Relaxed crystal structures

In3AlS6 (I41/amd), relaxed in r2SCAN:
{"group": "I4_1/amd", "origin": 2, "cell": {"a": 7.51, "c": 32.032}, "sites": [["Al", "8e", 0, 0.25, 0.2049], ["In", "8c", 0, 0, 0], ["In", "16h", 0, 0.9876, 0.3309], ["S", "16h", 0, 0.0086, 0.2478], ["S", "16h", 0, 0.0091, 0.0778], ["S", "16h", 0, 0.0061, 0.4143]]}

LiIn4AlS8 (F-43m), relaxed in r2SCAN:
{"group": "F-43m", "cell": {"a": 10.647}, "sites": [["Li", "4a", 0, 0, 0], ["Al", "4c", 0.25, 0.25, 0.25], ["In", "16e", 0.6309, 0.6309, 0.6309], ["S", "16e", 0.3769, 0.3769, 0.3769], ["S", "16e", 0.871, 0.871, 0.871]]}

BeIn2S4 (Pnma), relaxed in r2SCAN:
{"group": "Pnma", "cell": {"a": 12.843, "b": 7.474, "c": 5.967}, "sites": [["In", "4a", 0, 0, 0], ["In", "4c", 0.2326, 0.25, 0.5066], ["Be", "4c", 0.4107, 0.25, 0.0814], ["S", "4c", 0.4087, 0.25, 0.7338], ["S", "4c", 0.5629, 0.25, 0.2294], ["S", "8d", 0.3362, 0.0257, 0.2381]]}

ZnBeIn4S8 (F-43m), relaxed in r2SCAN:
{"group": "F-43m", "cell": {"a": 10.506}, "sites": [["Zn", "4a", 0, 0, 0], ["Be", "4c", 0.25, 0.25, 0.25], ["In", "16e", 0.6245, 0.6245, 0.6245], ["S", "16e", 0.3735, 0.3735, 0.3735], ["S", "16e", 0.8713, 0.8713, 0.8713]]}

LiInS2 (Fd-3m), relaxed in r2SCAN:
{"group": "Fd-3m", "origin": 2, "cell": {"a": 10.632}, "sites": [["Li", "16c", 0, 0, 0], ["In", "16d", 0.5, 0.5, 0.5], ["S", "32e", 0.2524, 0.2524, 0.2524]]}

LiInS2 (I-42d), relaxed in r2SCAN:
{"group": "I-42d", "cell": {"a": 5.705, "c": 11.224}, "sites": [["Li", "4a", 0, 0, 0], ["In", "4b", 0, 0, 0.5], ["S", "8d", 0.2447, 0.25, 0.125]]}

LiInS2 (P3m1), relaxed in r2SCAN:
{"group": "P3m1", "cell": {"a": 3.802, "c": 6.547}, "sites": [["In", "1a", 0, 0, 0], ["S", "1b", "1/3", "2/3", 0.2044], ["S", "1c", "2/3", "1/3", 0.7547], ["Li", "1b", "1/3", "2/3", 0.5714]]}
